Relaxed surfaces of SrInIO6 (P312)

Miller indices refer to the conventional cell with roughly a = 5.3 Å, c = 5.4 Å. A slab's termination, or an adsorbate's site, needn't be the most stable one. Unless it was free, the lattice is the bulk crystal's, which may come from another functional.

A (0001) slab (6 I, 6 In, 36 O and 6 Sr atoms), relaxed in r2SCAN+rVV10:
54
Lattice="5.3668 0 0 0 9.2956 0 0 0 30.953" pbc="T T F"
Sr 5.245 9.017 8.125
O 4.072 6.645 9.017
O 3.215 0.154 9.127
O 3.367 2.782 9.079
O 0.699 4.816 9.109
O 0.986 1.545 9.15
O 1.14 7.419 9.155
In 5.22 3.154 10.082
I 2.565 1.564 10.223
I 0.11 6.197 10.181
In 2.807 7.697 10.41
O 4.569 4.909 11.215
O 1.97 0.158 11.342
O 4.119 1.699 11.291
O 1.653 2.804 11.291
O 1.606 6.19 11.343
O 4.733 7.584 11.293
Sr 2.685 4.522 12.84
Sr 5.356 0.135 12.867
O 3.383 0.173 14.405
O 1.199 1.679 14.418
O 3.605 2.804 14.414
O 0.687 4.826 14.375
O 3.779 6.251 14.356
O 0.772 7.523 14.367
I 5.322 6.199 15.435
In 2.635 7.749 15.418
I 2.728 1.552 15.518
In 0.049 3.101 15.535
O 4.667 4.821 16.548
O 1.485 6.327 16.535
O 4.446 7.452 16.539
O 1.997 0.178 16.577
O 4.272 1.603 16.597
O 1.911 2.875 16.586
Sr 2.694 4.783 18.086
Sr 5.365 9.17 18.113
O 1.078 1.542 19.61
O 0.713 4.806 19.611
O 3.481 0.261 19.738
O 3.318 2.936 19.659
O 3.931 6.347 19.662
O 1.031 7.452 19.662
In 5.243 3.049 20.543
I 0.118 6.212 20.73
I 2.574 1.549 20.772
In 2.83 7.801 20.871
O 1.985 0.168 21.844
O 1.543 2.771 21.797
O 4.836 4.802 21.826
O 1.697 6.193 21.803
O 3.978 1.997 21.936
O 4.683 7.43 21.874
Sr 2.806 4.369 22.828

A (11-22) slab (6 I, 6 In, 36 O and 6 Sr atoms), relaxed in r2SCAN+rVV10:
54
Lattice="7.4619 0 0 0 9.2956 0 0 0 27.2218" pbc="T T F"
O 3.907 9.2 7.758
O 2.01 7.486 8.455
O 1.8 2.315 8.763
In 3.655 1.704 8.942
O 5.518 7.631 9.038
Sr 0.365 0.457 9.108
I 3.657 7.898 9.056
O 5.727 1.743 9.43
O 6.26 4.383 9.54
O 3.626 6.396 10.197
O 3.351 9.182 10.322
Sr 1.776 4.429 10.4
O 3.931 3.228 10.47
In 5.758 6.147 10.621
I 5.756 3.082 10.798
O 0.123 2.718 11.085
O 0.359 6.451 11.196
O 0.367 9.103 11.447
O 5.632 4.49 12.024
O 5.472 1.831 12.194
O 5.744 7.556 12.262
I 0.135 7.659 12.633
In 0.064 1.444 12.82
Sr 3.923 9.249 12.783
O 2.002 7.635 12.944
O 2.381 4.313 13.248
O 2.169 1.659 13.296
O 0.019 6.307 13.925
O 7.269 8.961 13.974
O 0.186 2.987 14.278
Sr 5.727 4.601 14.439
In 2.124 6.092 14.402
I 2.054 3.011 14.588
O 3.906 2.909 14.96
O 4.178 6.479 15.028
O 4.018 9.138 15.198
O 1.821 4.455 15.775
O 1.829 1.803 16.026
O 2.065 7.366 16.137
I 3.894 7.73 16.424
In 3.892 1.499 16.601
O 5.719 7.876 16.752
Sr 0.412 9.077 16.822
O 6.299 4.535 16.9
O 6.024 1.748 17.025
O 3.39 9.03 17.682
O 3.923 6.391 17.792
Sr 1.823 5.105 18.114
O 4.132 2.984 18.184
I 5.993 3.25 18.166
In 5.995 6.352 18.28
O 0.388 6.963 18.459
O 0.178 2.838 18.767
O 5.743 4.552 19.464

A (0001) slab (8 I, 8 In, 48 O and 8 Sr atoms), relaxed in r2SCAN+rVV10 with the first 22 atoms held:
72
Lattice="5.3668 0 0 0 9.2956 0 0 0 36.1373" pbc="T T F"
I 2.683 1.549 15.476
In 0 3.099 15.476
I 0 6.197 15.476
In 2.683 7.746 15.476
O 1.995 0.179 16.55
O 4.214 1.638 16.55
O 1.841 2.831 16.55
O 4.679 4.827 16.55
O 1.531 6.286 16.55
O 4.524 7.478 16.55
Sr 0 0 18.069
Sr 2.683 4.648 18.069
O 3.372 0.179 19.588
O 1.153 1.638 19.588
O 3.526 2.831 19.588
O 0.688 4.827 19.588
O 3.836 6.286 19.588
O 0.843 7.478 19.588
I 2.683 1.549 20.661
In 0 3.099 20.661
I 0 6.197 20.661
In 2.683 7.746 20.661
Sr 5.259 9.065 8.107
O 4.049 6.615 8.994
O 3.216 0.149 9.104
O 1.016 1.566 9.143
O 3.411 2.77 9.073
O 0.702 4.812 9.097
O 1.109 7.425 9.126
In 5.25 3.148 10.1
I 2.593 1.564 10.218
I 0.092 6.191 10.154
In 2.79 7.697 10.365
O 4.577 4.899 11.209
O 1.972 0.16 11.323
O 4.154 1.661 11.278
O 1.703 2.821 11.285
O 1.589 6.21 11.318
O 4.704 7.566 11.269
Sr 2.684 4.59 12.834
Sr 5.361 0.058 12.859
O 3.373 0.173 14.388
O 1.15 1.647 14.387
O 3.536 2.828 14.385
O 0.7 4.821 14.388
O 3.822 6.272 14.39
O 0.835 7.5 14.395
O 1.983 0.173 21.749
O 4.228 1.624 21.747
O 1.848 2.852 21.742
O 4.677 4.821 21.749
O 1.534 6.295 21.751
O 4.514 7.476 21.753
Sr 2.689 4.706 23.279
Sr 5.366 9.238 23.304
O 1.095 1.562 24.819
O 0.711 4.808 24.815
O 3.473 0.252 24.929
O 3.346 2.918 24.868
O 3.896 6.308 24.859
O 0.981 7.469 24.852
In 5.26 3.05 25.772
I 0.09 6.212 25.919
I 2.591 1.544 25.984
In 2.8 7.796 26.037
O 1.981 0.164 27.041
O 1.575 2.777 27.011
O 4.834 4.797 27.033
O 1.668 6.213 26.994
O 4.002 1.967 27.143
O 4.639 7.418 27.065
Sr 2.791 4.417 28.03
